Relaxed point defects in AuAgAl2O4 (P2/m)

Each is one defect in a periodic cell, named by the atoms that it adds and removes. Nearby atoms may have rearranged, and its site needn't be the most stable one. Unless it was free, the lattice is the bulk crystal's, which may come from another functional.

One O vacancy (Ag10Al20Au10O39, charge +2), loosely relaxed in r2SCAN:
79
Lattice="6.6574 2.8907 -6.1145 -1.6556 8.6721 6.1238 8.348 2.8907 6.1425" pbc="T T T"
O 6.683 2.856 -4.024
Al 5.847 4.334 -3.106
Al 8.245 5.957 -2.93
O 7.632 4.335 -2.306
O 9.962 5.696 -2.177
O 5.046 2.901 -2.074
O 5.048 5.771 -2.09
O 7.443 7.31 -2.088
Au 4.989 2.871 0.005
Ag 2.503 4.334 -0.015
Ag 7.495 4.328 -0.029
Au 5.008 5.769 -0.012
Au 9.981 5.768 -0.021
Au 5.001 8.668 0.02
Ag 2.504 1.452 0.062
Ag 7.492 7.24 0.051
O 4.975 2.842 2.092
O 0.027 2.917 2.074
O 2.496 4.314 2.144
O 4.99 5.758 2.065
O 10 5.798 2.06
O 2.524 7.231 2.14
O 12.547 7.227 2.145
O 4.994 8.658 2.1
O 9.993 8.684 2.073
O 7.531 4.335 2.156
O 7.526 7.215 2.172
O 2.536 10.12 2.152
O 7.494 10.127 2.175
Al 4.176 4.33 3.028
Al 9.179 10.111 3.048
Al 6.728 2.908 3.086
Al 9.197 4.348 3.062
Al 1.665 5.83 3.057
Al 6.678 5.761 3.073
Al 11.681 5.784 3.069
Al 4.168 7.207 3.066
Al 9.184 7.227 3.069
Al 6.664 8.613 3.086
Al 1.664 8.685 3.059
Al 11.684 8.67 3.067
Al 4.146 10.078 3.083
Al 11.718 11.552 3.099
Al 6.588 11.379 3.207
Al 9.365 13.006 3.226
O 5.811 4.306 3.978
O 10.834 4.352 3.961
O 3.345 5.749 4.036
O 0.825 7.249 3.979
O 5.815 7.185 3.992
O 10.842 7.235 3.979
O 10.819 10.131 3.982
O 8.31 11.642 3.957
O 8.37 5.782 4.064
O 3.334 8.651 4.068
O 8.354 8.688 4.056
O 5.782 10.026 4.059
O 13.367 11.57 4.082
O 10.928 13.01 4.063
Ag 5.857 4.329 6.119
Au 3.343 5.767 6.111
Au 8.394 5.791 6.135
Ag 0.843 7.234 6.128
Ag 5.848 7.211 6.132
Au -1.608 8.679 6.13
Au 3.318 8.677 6.14
Au 8.347 8.681 6.133
Ag 10.85 10.118 6.135
Au 8.335 11.577 6.11
Ag 5.836 10.091 6.188
Ag 10.877 13.014 6.188
O 3.312 8.713 8.222
O 8.34 8.681 8.211
O 8.342 11.561 8.188
O 5.869 7.23 8.278
O 5.87 10.121 8.299
Al 7.501 7.257 9.2
Al 7.531 10.131 9.206
O 6.731 11.578 10.195

One O vacancy (Ag10Al20Au10O39, charge +1, atomic moments summing to 0.6 μB), loosely relaxed in r2SCAN:
79
Lattice="6.6574 2.8907 -6.1145 -1.6556 8.6721 6.1238 8.348 2.8907 6.1425" pbc="T T T"
O 6.66 2.857 -4.033
Al 5.84 4.332 -3.098
O 7.604 4.334 -2.286
O 9.968 5.707 -2.177
O 5.04 2.899 -2.075
O 5.037 5.772 -2.082
O 7.458 7.279 -2.107
Au 5.002 2.87 -0.001
Ag 2.504 4.322 -0.013
Ag 7.5 4.332 -0.03
Au 5.006 5.765 -0.007
Au 9.988 5.767 -0.019
Ag 7.497 7.237 0.035
Au 5.002 8.671 0.015
Ag 2.508 1.448 0.233
O 0.001 2.917 2.075
O 5.002 2.867 2.085
O 2.505 4.342 2.142
O 4.994 5.767 2.069
O 10.004 5.789 2.078
O 2.523 7.234 2.147
O 4.995 8.659 2.093
O 9.996 8.677 2.078
O 7.535 4.336 2.158
O 7.528 7.218 2.166
O 12.536 7.224 2.155
O 2.526 10.118 2.16
O 7.506 10.104 2.165
Al 4.178 4.332 3.032
Al 9.181 10.11 3.05
Al 6.715 2.904 3.079
Al 1.609 3.025 3.122
Al 9.199 4.345 3.083
Al 1.668 5.819 3.058
Al 6.682 5.766 3.071
Al 11.676 5.775 3.093
Al 4.17 7.214 3.066
Al 9.184 7.223 3.072
Al 6.67 8.628 3.08
Al 1.663 8.688 3.08
Al 11.682 8.668 3.074
Al 4.153 10.089 3.078
Al 6.61 11.421 3.14
Al 11.706 11.554 3.095
Al 9.319 13.007 3.151
O 5.815 4.317 3.979
O 10.832 4.346 4.013
O 3.35 5.758 4.041
O 0.823 7.238 3.977
O 5.821 7.198 3.986
O 10.836 7.234 3.985
O 5.801 10.057 4.03
O 10.821 10.124 3.991
O 8.314 11.633 3.953
O 10.89 13.009 4.039
O 8.364 5.783 4.062
O 3.347 8.657 4.061
O 8.358 8.682 4.058
O 13.364 11.566 4.077
Ag 5.852 4.329 6.125
Au 3.343 5.775 6.115
Au 8.373 5.786 6.134
Ag 0.845 7.242 6.124
Ag 5.849 7.216 6.131
Au -1.629 8.676 6.121
Au 3.336 8.68 6.134
Au 8.351 8.674 6.135
Ag 10.848 10.115 6.142
Au 8.341 11.575 6.108
Ag 5.844 10.102 6.168
Ag 10.865 13.011 6.177
O 3.343 8.689 8.217
O 8.339 8.681 8.214
O 8.346 11.566 8.204
O 5.869 7.228 8.283
O 5.874 10.118 8.294
Al 7.506 7.248 9.201
Al 7.529 10.13 9.201
O 6.719 11.571 10.188

One Ag vacancy (Ag9Al20Au10O40, charge -1), relaxed in r2SCAN:
79
Lattice="6.6574 2.8907 -6.1145 -1.6556 8.6721 6.1238 8.348 2.8907 6.1425" pbc="T T T"
O 6.65 2.898 -4.043
Al 5.825 4.329 -3.049
O 5.008 2.882 -2.066
O 7.464 4.335 -2.126
O 5.006 5.78 -2.069
O 10.02 5.795 -2.054
O 7.485 7.218 -2.147
Au 0.017 0.019 -0.004
Au 4.983 2.871 0.008
Ag 2.501 4.248 0.006
Ag 7.5 4.335 0.019
Au 4.995 5.773 0.011
Au 10.002 5.79 0.018
Ag 7.501 7.243 0.004
Ag 12.507 7.225 0.032
Au 5.007 8.68 0.004
O -0.013 2.882 2.074
O 4.994 2.895 2.083
O 2.527 4.34 2.148
O 4.992 5.782 2.09
O 9.986 5.794 2.089
O 4.997 8.672 2.083
O 9.996 8.674 2.1
O 2.539 10.117 2.141
O 2.524 1.447 2.164
O 7.532 4.335 2.17
O 2.518 7.234 2.161
O 7.523 7.228 2.159
O 12.518 7.218 2.184
O 7.53 10.117 2.152
Al 4.147 1.446 3.039
Al 1.686 2.862 3.034
Al 6.69 11.592 3.04
Al 6.674 2.889 3.074
Al -0.824 4.328 3.057
Al 4.173 4.335 3.073
Al 9.202 4.333 3.108
Al 1.673 5.78 3.064
Al 6.68 5.78 3.077
Al 11.661 5.75 3.117
Al 4.17 7.233 3.071
Al 9.176 7.223 3.077
Al 1.659 8.699 3.095
Al 6.676 8.678 3.068
Al 11.675 8.664 3.09
Al 4.178 10.123 3.063
Al 9.175 10.119 3.08
O 5.827 4.338 3.99
O 10.825 4.332 3.984
O 0.819 7.221 3.98
O 5.826 7.229 3.981
O 10.82 7.225 4.005
O 5.833 10.125 3.973
O 10.828 10.114 3.999
O 10.818 13.007 3.987
O 3.354 5.786 4.054
O 8.356 5.783 4.066
O 3.358 8.679 4.055
O 8.355 8.669 4.058
O 8.365 11.548 4.068
O 13.358 11.56 4.067
Au 3.341 5.796 6.134
Au 8.366 5.758 6.141
Ag 5.846 7.226 6.135
Ag 0.844 7.31 6.123
Au 3.324 8.694 6.13
Au 8.351 8.657 6.137
Ag 5.843 10.118 6.125
Au 8.348 11.553 6.139
Ag 10.851 13.006 6.138
Ag 10.85 10.098 6.154
O 3.336 8.668 8.206
O 8.339 8.666 8.217
O 8.33 11.547 8.211
O 5.867 7.222 8.29
O 5.866 10.113 8.282
Al 5.013 8.671 9.195
Al 7.52 10.116 9.198
O 6.699 11.555 10.188

One Au vacancy (Ag10Al20Au9O40, charge -1), loosely relaxed in r2SCAN:
79
Lattice="6.6574 2.8907 -6.1145 -1.6556 8.6721 6.1238 8.348 2.8907 6.1425" pbc="T T T"
O 6.65 2.892 -3.973
Al 5.85 4.295 -3.08
Al 8.332 5.781 -3.044
O 7.497 4.365 -2.112
O 5.014 5.772 -2.078
O 10.018 5.782 -2.056
O 7.479 7.232 -2.137
O 4.976 2.887 -2.042
Ag 2.421 1.4 0.003
Au 4.978 2.877 0.026
Ag 2.489 4.321 0.009
Ag 7.503 4.339 0.013
Au 4.996 5.783 0.001
Au 10.018 5.78 0.029
Ag 7.497 7.237 0.015
Ag 12.574 7.182 0.026
Au 5 8.745 0.004
Au 10.002 8.668 0.016
O 2.519 1.452 2.144
O -0.004 2.887 2.071
O 5.002 2.887 2.102
O 7.506 4.362 2.138
O 4.988 5.783 2.086
O 9.988 5.769 2.11
O 2.525 7.225 2.148
O 5 8.678 2.073
O 9.993 8.664 2.096
O 2.523 10.125 2.146
O 2.523 4.338 2.161
O 7.525 7.227 2.167
O 12.52 7.216 2.17
O 7.518 10.111 2.152
Al 4.197 10.157 3.04
Al 6.627 11.564 3.04
Al 6.721 2.885 3.107
Al 4.181 4.333 3.076
Al 9.151 4.291 3.107
Al 1.667 5.789 3.066
Al 6.673 5.776 3.072
Al 11.671 5.772 3.094
Al 4.173 7.236 3.063
Al 9.174 7.213 3.085
Al 1.676 8.677 3.055
Al 6.675 8.672 3.076
Al 11.681 8.66 3.082
Al 9.167 10.116 3.072
O 5.83 4.338 3.996
O 10.824 4.324 4.003
O 0.827 7.233 3.978
O 5.823 7.222 3.981
O 10.822 7.224 4.001
O 3.359 8.679 4.038
O 5.842 10.087 4.01
O 10.825 10.111 3.988
O 8.346 11.561 4.046
O 10.828 12.996 4.004
O 3.354 5.784 4.052
O 8.347 5.771 4.074
O 8.36 8.666 4.062
O 13.352 11.562 4.077
Au 8.346 5.706 6.144
Ag 5.851 7.211 6.133
Ag 0.773 7.267 6.122
Au 3.33 8.67 6.118
Au 8.351 8.663 6.147
Ag 5.845 10.109 6.135
Ag 10.858 10.127 6.139
Au 8.368 11.572 6.122
Ag 10.926 13.048 6.146
O 3.33 8.666 8.204
O 8.334 8.677 8.226
O 8.372 11.562 8.189
O 5.868 7.217 8.285
O 5.851 10.083 8.26
Al 7.519 7.225 9.202
Al 5.016 8.667 9.192
Al 2.517 10.115 9.193
Al 7.497 10.153 9.229
O 6.698 11.557 10.121

One interstitial O atom (Ag10Al20Au10O41, charge -2), loosely relaxed in r2SCAN:
81
Lattice="6.6574 2.8907 -6.1145 -1.6556 8.6721 6.1238 8.348 2.8907 6.1425" pbc="T T T"
Au 6.666 2.905 -6.074
O 6.632 2.904 -4.022
Al 5.826 4.323 -3.015
Al 10.81 4.328 -3.004
Al 8.324 5.769 -3.021
Al 5.838 7.217 -2.986
O 5.001 2.864 -2.063
O 7.468 4.323 -2.09
O 7.507 7.216 -2.116
O 5.038 5.725 -1.995
O 10 5.794 -2.036
Ag 2.477 1.46 0.029
Au 5 2.864 0.025
Ag 2.499 4.339 0.018
Au 5 5.757 0.043
Au 10.004 5.796 0.035
Ag 7.509 7.264 0.025
Au 5.003 8.659 -0.015
Ag 7.453 10.108 0.022
Ag 7.501 4.446 0.058
Ag 12.507 7.112 0.057
O 0.014 2.866 2.123
O 4.978 2.901 2.102
O 4.98 5.761 2.092
O 9.989 5.799 2.105
O 2.515 7.204 2.102
O 4.967 8.666 2.052
O 9.986 8.658 2.098
O 2.489 1.451 2.213
O 2.518 4.322 2.164
O 7.529 4.366 2.208
O 7.532 7.228 2.162
O 12.527 7.207 2.209
O 7.502 10.099 2.19
O 12.617 9.968 2.275
Al 1.668 5.781 3.048
Al 4.157 7.226 3.046
Al 1.674 8.677 3.041
Al 6.679 2.894 3.136
Al 4.168 4.331 3.079
Al 9.185 4.353 3.108
Al 6.669 5.793 3.086
Al 11.677 5.778 3.089
Al 9.171 7.241 3.089
Al 6.648 8.672 3.078
Al 11.679 8.67 3.135
Al 4.158 10.106 3.056
Al 9.15 10.117 3.114
Al 6.657 11.549 3.099
O 5.805 7.22 3.918
O 5.789 10.11 3.933
O 5.818 4.345 4.009
O 10.838 4.358 3.98
O 3.347 5.786 4.043
O 0.851 7.229 3.957
O 10.821 7.22 4.012
O 3.311 8.664 3.974
O 10.792 10.091 3.961
O 10.793 13.034 3.974
O 8.365 5.802 4.085
O 8.331 8.662 4.075
O 8.31 11.559 4.124
O 13.472 11.559 4.101
Au 3.352 5.795 6.134
Ag 5.977 6.897 6.083
Au 3.109 8.664 6.073
Ag 10.852 10.109 6.085
Ag 5.984 10.445 6.091
Ag 10.878 12.964 6.092
Au 8.406 5.764 6.178
Au 8.318 8.667 6.16
Au 8.405 11.609 6.183
O 5.125 8.672 6.8
O 3.136 8.672 8.243
O 8.346 8.66 8.232
O 8.36 11.591 8.245
O 10.865 13.027 8.252
O 5.956 10.265 8.398
Al 5.005 8.668 8.621
Al 7.533 10.12 9.268
O 6.74 11.619 10.262

One interstitial O atom (Ag10Al20Au10O41, charge -1, atomic moments summing to 0.9 μB), loosely relaxed in r2SCAN:
81
Lattice="6.6574 2.8907 -6.1145 -1.6556 8.6721 6.1238 8.348 2.8907 6.1425" pbc="T T T"
Au 6.655 2.902 -6.08
O 6.633 2.899 -4.021
Al 5.825 4.33 -3.023
Al 10.8 4.326 -3.021
Al 8.322 5.773 -3.027
Al 5.834 7.224 -2.997
O 5.006 2.871 -2.058
O 7.471 4.326 -2.098
O 7.504 7.218 -2.115
O 5.028 5.744 -2.013
O 10.01 5.779 -2.044
Ag 2.447 1.481 0.021
Au 5.014 2.869 0.016
Ag 2.505 4.342 0.015
Ag 7.505 4.436 0.046
Au 4.999 5.759 0.036
Au 10.015 5.792 0.033
Ag 7.506 7.245 0.027
Ag 12.507 7.152 0.045
Au 4.987 8.658 -0.008
Au 10.011 8.664 0.019
Ag 7.415 10.078 0.025
O 0.007 2.876 2.114
O 4.985 2.889 2.087
O 4.987 5.758 2.091
O 9.999 5.788 2.108
O 2.521 7.207 2.121
O 4.967 8.66 2.071
O 9.983 8.656 2.094
O 2.524 10.129 2.127
O 2.482 1.447 2.185
O 2.522 4.32 2.163
O 7.537 4.357 2.193
O 7.53 7.224 2.165
O 12.528 7.216 2.198
O 7.489 10.093 2.179
Al 1.687 8.676 3.046
Al 6.691 2.888 3.104
Al 4.175 4.323 3.072
Al 9.19 4.347 3.107
Al 1.678 5.776 3.058
Al 6.675 5.782 3.084
Al 11.684 5.781 3.09
Al 4.164 7.216 3.057
Al 9.175 7.232 3.088
Al 6.647 8.663 3.082
Al 11.68 8.678 3.116
Al 4.162 10.107 3.07
Al 9.138 10.103 3.113
Al 6.653 11.548 3.095
O 5.813 7.208 3.942
O 10.799 10.116 3.944
O 10.821 12.981 3.916
O 5.825 4.323 3.999
O 10.847 4.351 4.005
O 0.857 7.23 3.984
O 10.825 7.227 4.01
O 3.322 8.657 4.023
O 5.798 10.107 3.959
O 3.355 5.774 4.051
O 8.366 5.793 4.083
O 8.336 8.661 4.08
O 8.315 11.56 4.115
O 13.444 11.563 4.094
Ag 5.96 6.981 6.099
Au 3.076 8.64 6.114
Ag 10.861 10.113 6.09
Ag 6.052 10.426 6.108
Ag 10.888 12.977 6.081
Au 8.386 5.777 6.173
Au 8.34 8.674 6.163
Au 8.428 11.61 6.179
O 4.987 8.774 6.813
O 3.102 8.648 8.221
O 8.359 8.668 8.235
O 8.378 11.59 8.251
O 5.944 7.122 8.353
O 5.984 10.244 8.359
Al 4.974 8.688 8.764
Al 7.547 10.12 9.267
O 6.735 11.605 10.25

One interstitial Ag atom (Ag11Al20Au10O40, charge +1), loosely relaxed in r2SCAN:
81
Lattice="6.6574 2.8907 -6.1145 -1.6556 8.6721 6.1238 8.348 2.8907 6.1425" pbc="T T T"
O 6.653 2.903 -4.043
Al 5.839 4.333 -3.039
Al 10.835 4.336 -3.027
Al 8.337 5.78 -3.039
Al 5.841 7.215 -3.031
O 7.491 4.335 -2.122
O 7.485 7.232 -2.124
O 5.021 2.883 -2.048
O 5.024 5.767 -2.045
O 10.012 5.78 -2.043
Ag 2.517 1.451 0.012
Au 4.94 2.914 0.034
Ag 2.506 4.323 0.021
Ag 7.489 4.751 0.041
Au 4.972 5.8 0.018
Au 10.008 5.776 0.03
Ag 7.481 7.399 0.008
Au 5.006 8.672 0.014
Au 9.957 8.662 0.041
Ag 12.544 6.791 0.072
O 0.005 2.887 2.088
O 4.993 2.889 2.109
O 4.985 5.765 2.085
O 10.012 5.783 2.105
O 7.553 7.234 2.14
O 4.983 8.673 2.065
O 10.01 8.673 2.109
O 7.553 10.122 2.141
O 2.533 1.449 2.158
O 2.525 4.333 2.168
O 7.532 4.347 2.171
O 2.524 7.224 2.162
O 12.537 7.214 2.194
O 2.53 10.115 2.165
Al 6.686 5.787 3.04
Al 6.687 11.564 3.04
Al 6.679 2.904 3.095
Al 4.176 4.333 3.09
Al 9.188 4.345 3.089
Al 1.678 5.781 3.073
Al 11.688 5.78 3.108
Al 4.177 7.23 3.059
Al 9.19 7.228 3.085
Al 1.682 8.675 3.08
Al 6.686 8.675 3.055
Al 11.684 8.658 3.104
Al 4.182 10.113 3.062
Al 9.185 10.118 3.084
Al 11.673 11.563 3.202
O 5.835 7.241 3.911
O 5.837 10.107 3.917
O 5.832 4.339 4.008
O 10.839 4.339 4.011
O 0.832 7.23 3.987
O 10.834 7.224 4.016
O 10.818 10.109 4.038
O 10.82 13.011 4.042
O 3.354 5.782 4.071
O 8.368 5.79 4.071
O 3.361 8.669 4.06
O 8.367 8.673 4.055
O 8.36 11.56 4.073
O 13.377 11.568 4.095
Ag 5.844 6.368 5.861
Ag 5.826 10.929 5.893
Ag 0.85 7.275 6.121
Au -1.612 8.657 6.127
Au 3.317 8.679 6.133
Au 8.428 8.661 6.12
Au 8.42 5.755 6.157
Ag 10.869 10.067 6.173
Au 8.401 11.583 6.156
Ag 10.874 12.828 6.177
Ag 5.898 8.648 6.704
O 3.351 8.675 8.23
O 8.349 8.676 8.219
O 8.356 11.572 8.228
O 5.876 7.195 8.361
O 5.875 10.153 8.35
Al 7.532 10.135 9.222
O 6.721 11.582 10.204

One interstitial Al atom (Ag10Al21Au10O40, charge +3), loosely relaxed in r2SCAN:
81
Lattice="6.6574 2.8907 -6.1145 -1.6556 8.6721 6.1238 8.348 2.8907 6.1425" pbc="T T T"
O 6.643 2.896 -4.019
Al 5.831 7.183 -3.076
Al 5.823 4.341 -3.044
O 7.466 7.254 -2.168
O 4.996 2.889 -2.081
O 7.49 4.343 -2.148
O 5.006 5.78 -2.076
O 10.017 5.778 -2.094
Ag 2.508 1.441 -0.033
Au 4.977 2.909 -0.017
Ag 2.526 4.307 -0.03
Ag 7.495 4.352 -0.008
Au 5.001 5.754 0.002
Au 10.01 5.799 -0.026
Ag 7.514 7.208 -0.018
Au 14.961 5.882 0.114
Au 4.965 8.572 0.092
Ag 7.658 10.092 0.093
O 2.517 1.447 2.106
O -0.008 2.884 2.05
O 4.997 2.895 2.052
O 2.524 4.334 2.118
O 7.539 4.308 2.143
O 4.989 5.784 2.07
O 9.999 5.784 2.052
O 2.488 7.229 2.147
O 7.516 7.218 2.122
O 12.534 7.231 2.146
O 4.979 8.663 2.106
O 10.009 8.674 2.057
O 2.528 10.122 2.119
O 7.516 10.115 2.157
Al 4.176 1.457 3.008
Al 1.678 2.887 3.032
Al 6.643 2.915 3.046
Al 4.174 4.336 3.045
Al 9.175 4.379 3.05
Al 1.705 5.756 3.043
Al 9.182 7.222 3.019
Al 1.702 8.696 3.042
Al 6.674 8.658 3.05
Al 9.187 10.113 3.033
Al 6.678 11.577 3.046
Al 6.671 5.785 3.058
Al 11.677 5.788 3.051
Al 4.171 7.214 3.083
Al 11.677 8.663 3.066
Al 4.161 10.122 3.064
Al 11.647 11.541 3.056
O 5.832 10.119 3.937
O 5.825 4.338 3.972
O 10.808 4.309 3.959
O 3.35 5.776 4.038
O 8.357 5.787 4.039
O 0.837 7.225 4.003
O 5.832 7.226 3.982
O 10.819 7.22 3.971
O 3.346 8.671 4.042
O 8.363 8.667 3.996
O 10.82 10.113 3.977
O 8.37 11.571 3.995
O 10.861 13.006 3.953
O 13.319 11.507 4.115
Au 8.388 8.574 6.006
Ag 5.692 10.142 6.005
Au 8.39 11.672 6.008
Ag 5.826 4.362 6.12
Au 3.375 5.76 6.107
Au 8.349 5.785 6.117
Ag 5.841 7.231 6.123
Au 3.343 8.669 6.107
Ag 10.825 10.096 6.129
Ag 10.872 13.03 6.112
Al 7.537 10.116 7.746
O 8.38 8.616 8.126
O 8.378 11.618 8.126
O 3.347 8.673 8.17
O 5.855 10.119 8.208
O 5.886 7.254 8.275
O 6.661 11.618 10.23
Al 7.504 10.117 10.611

One interstitial Al atom (Ag10Al21Au10O40, charge +2, atomic moments summing to 0.8 μB), loosely relaxed in r2SCAN:
81
Lattice="6.6574 2.8907 -6.1145 -1.6556 8.6721 6.1238 8.348 2.8907 6.1425" pbc="T T T"
Au 6.619 2.967 -6.016
O 6.639 2.9 -3.986
Al 5.827 4.34 -3.037
O 7.472 7.247 -2.168
O 4.991 2.89 -2.071
O 7.495 4.351 -2.142
O 5.007 5.781 -2.079
O 10.016 5.78 -2.095
Ag 2.502 1.44 -0.033
Au 4.972 2.908 -0.01
Ag 2.515 4.317 -0.032
Ag 7.498 4.352 -0.005
Au 4.993 5.76 0
Au 10.013 5.794 -0.024
Ag 7.507 7.21 -0.02
Au 4.963 8.58 0.104
Ag 7.639 10.092 0.092
O 10.015 8.672 2.045
O 2.513 1.455 2.105
O -0.01 2.885 2.053
O 4.997 2.896 2.058
O 2.525 4.336 2.118
O 7.533 4.316 2.141
O 4.989 5.783 2.07
O 9.999 5.783 2.054
O 2.499 7.23 2.141
O 7.511 7.213 2.118
O 4.977 8.661 2.135
O 2.532 10.123 2.131
O 12.536 7.23 2.152
O 7.514 10.117 2.159
Al 4.176 1.454 3.007
Al 1.676 2.89 3.033
Al 4.174 4.336 3.045
Al 1.698 5.762 3.039
Al 9.18 7.223 3.013
Al 1.695 8.691 3.043
Al 6.672 8.66 3.05
Al 9.185 10.113 3.024
Al 6.677 11.576 3.049
Al 6.651 2.91 3.05
Al 9.175 4.366 3.051
Al 6.672 5.782 3.056
Al 11.676 5.788 3.056
Al 4.172 7.218 3.083
Al 11.677 8.666 3.062
Al 4.167 10.121 3.076
O 5.837 10.119 3.943
O 5.823 4.336 3.971
O 10.813 4.319 3.963
O 3.352 5.776 4.032
O 8.358 5.786 4.036
O 0.848 7.224 3.992
O 5.835 7.217 3.985
O 10.819 7.225 3.966
O 3.339 8.671 4.048
O 8.366 8.663 3.961
O 10.819 10.112 3.969
O 8.372 11.573 3.963
O 10.852 13.005 3.957
O 13.32 11.51 4.083
Au 8.388 8.592 5.99
Ag 5.71 10.14 6.007
Au 8.385 11.652 5.996
Ag 5.833 4.356 6.122
Au 3.377 5.765 6.1
Au 8.349 5.782 6.116
Ag 5.847 7.232 6.122
Au 3.347 8.671 6.106
Ag 10.827 10.103 6.124
Ag 10.873 13.024 6.118
Al 7.532 10.118 7.755
O 8.38 8.62 8.153
O 3.353 8.673 8.165
O 5.845 10.12 8.22
O 8.378 11.616 8.157
O 5.883 7.243 8.267
Al 7.521 7.196 9.18
Al 4.998 8.652 9.17
O 6.661 11.615 10.201
Al 7.509 10.117 10.601

One interstitial Au atom (Ag10Al20Au11O40, charge +1), loosely relaxed in r2SCAN:
81
Lattice="6.6574 2.8907 -6.1145 -1.6556 8.6721 6.1238 8.348 2.8907 6.1425" pbc="T T T"
O 6.653 2.914 -4.043
Al 5.838 4.341 -3.036
Al 10.833 4.342 -3.022
Al 8.338 5.786 -3.037
Al 5.852 7.224 -3.018
O 7.491 4.339 -2.12
O 7.492 7.236 -2.118
O 5.022 2.889 -2.045
O 5.027 5.775 -2.04
O 10.011 5.786 -2.039
Ag 2.513 1.456 0.015
Au 4.945 2.93 0.037
Ag 2.512 4.322 0.027
Ag 7.485 4.701 0.031
Au 4.978 5.8 0.018
Au 9.998 5.785 0.034
Ag 7.48 7.374 0.008
Au 5.012 8.675 0.012
Ag 12.539 6.709 0.103
Au 9.94 8.669 0.05
O 0.006 2.897 2.095
O 4.992 2.895 2.112
O 4.982 5.767 2.08
O 10.011 5.791 2.109
O 7.561 7.243 2.133
O 4.98 8.69 2.06
O 10.01 8.682 2.117
O 7.55 10.13 2.143
O 2.532 1.457 2.162
O 2.526 4.339 2.171
O 7.534 4.351 2.165
O 2.525 7.232 2.163
O 12.534 7.223 2.208
O 2.528 10.125 2.166
Al 6.69 5.796 3.015
Al 6.686 11.573 3.045
Al 6.678 2.912 3.095
Al 4.175 4.339 3.091
Al 9.188 4.353 3.092
Al 1.682 5.789 3.078
Al 11.687 5.785 3.115
Al 4.177 7.241 3.052
Al 9.189 7.235 3.089
Al 1.683 8.684 3.084
Al 6.688 8.688 3.054
Al 11.679 8.659 3.114
Al 4.18 10.124 3.063
Al 9.182 10.127 3.09
Al 11.672 11.576 3.198
O 5.837 7.253 3.878
O 5.836 10.123 3.921
O 5.834 4.348 4.006
O 10.838 4.346 4.013
O 0.835 7.239 3.99
O 10.831 7.229 4.024
O 10.818 10.12 4.041
O 10.824 13.02 4.043
O 3.357 5.791 4.073
O 8.366 5.798 4.07
O 3.359 8.679 4.058
O 8.365 8.682 4.059
O 8.356 11.568 4.08
O 13.379 11.58 4.095
Ag 5.839 6.225 5.749
Ag 5.833 10.853 5.94
Ag 0.847 7.277 6.124
Au -1.597 8.656 6.127
Au 3.293 8.696 6.134
Au 8.458 8.683 6.126
Au 8.425 5.762 6.162
Ag 10.868 10.046 6.174
Au 8.389 11.586 6.16
Ag 10.876 12.789 6.178
Au 5.881 8.501 6.657
O 3.338 8.684 8.237
O 8.359 8.682 8.228
O 8.357 11.58 8.231
O 5.877 10.164 8.343
O 5.882 7.197 8.391
Al 7.536 10.142 9.219
O 6.72 11.589 10.203

O in place of one Ag atom (Ag9Al20Au10O41, charge -1), loosely relaxed in r2SCAN:
80
Lattice="6.6574 2.8907 -6.1145 -1.6556 8.6721 6.1238 8.348 2.8907 6.1425" pbc="T T T"
O 6.663 2.891 -4.041
Al 5.833 4.328 -3.067
O 7.512 4.336 -2.163
O 5.023 2.887 -2.083
O 5.015 5.773 -2.076
O 10 5.759 -2.087
O 7.475 7.236 -2.139
Au 4.986 2.855 -0.004
Ag 2.506 4.177 -0.007
Ag 7.491 4.336 0.004
Au 4.994 5.762 0.002
Au 9.991 5.785 0
Ag 7.498 7.268 0.008
Au 5.017 8.687 -0.002
O 2.533 1.449 0.625
O 2.529 1.447 2.13
O -0.005 2.89 2.078
O 4.997 2.882 2.087
O 4.989 5.775 2.078
O 9.986 5.8 2.068
O 2.521 7.234 2.149
O 5.002 8.673 2.074
O 9.995 8.682 2.088
O 2.542 10.118 2.133
O 2.518 4.335 2.154
O 7.533 4.338 2.161
O 7.526 7.23 2.151
O 12.526 7.219 2.174
O 7.523 10.12 2.158
Al 1.653 2.924 3.065
Al 6.689 2.896 3.069
Al 4.173 4.332 3.055
Al 9.205 4.338 3.095
Al 1.672 5.795 3.055
Al 6.679 5.778 3.068
Al 11.663 5.754 3.105
Al 4.173 7.231 3.061
Al 9.179 7.225 3.067
Al 1.657 8.702 3.082
Al 6.676 8.665 3.06
Al 11.676 8.662 3.083
Al 4.171 10.115 3.056
Al 9.175 10.121 3.063
Al 6.657 11.529 3.071
O 5.82 4.333 3.979
O 10.825 4.338 3.959
O 3.353 5.779 4.043
O 8.354 5.787 4.046
O 0.82 7.227 3.961
O 5.826 7.222 3.965
O 10.823 7.228 3.986
O 3.361 8.673 4.036
O 8.356 8.675 4.049
O 5.825 10.106 3.979
O 10.821 10.116 3.994
O 8.345 11.584 4.036
O 10.84 13.006 3.997
O 13.362 11.562 4.062
Au 8.374 2.93 6.127
Ag 5.849 4.333 6.136
Au 8.37 5.745 6.128
Au 3.335 5.807 6.123
Ag 5.847 7.223 6.129
Ag 0.843 7.385 6.111
Au 8.363 8.649 6.129
Au 3.33 8.706 6.116
Ag 5.845 10.111 6.132
Ag 10.852 10.082 6.145
Au 8.345 11.562 6.122
Ag 10.865 13.006 6.142
O 3.34 8.678 8.212
O 8.339 8.664 8.21
O 8.33 11.547 8.19
O 5.867 7.221 8.294
O 5.868 10.111 8.282
Al 7.516 7.224 9.195
Al 5.025 8.665 9.194
Al 2.561 10.117 9.192
Al 7.523 10.121 9.191
O 6.702 11.561 10.172
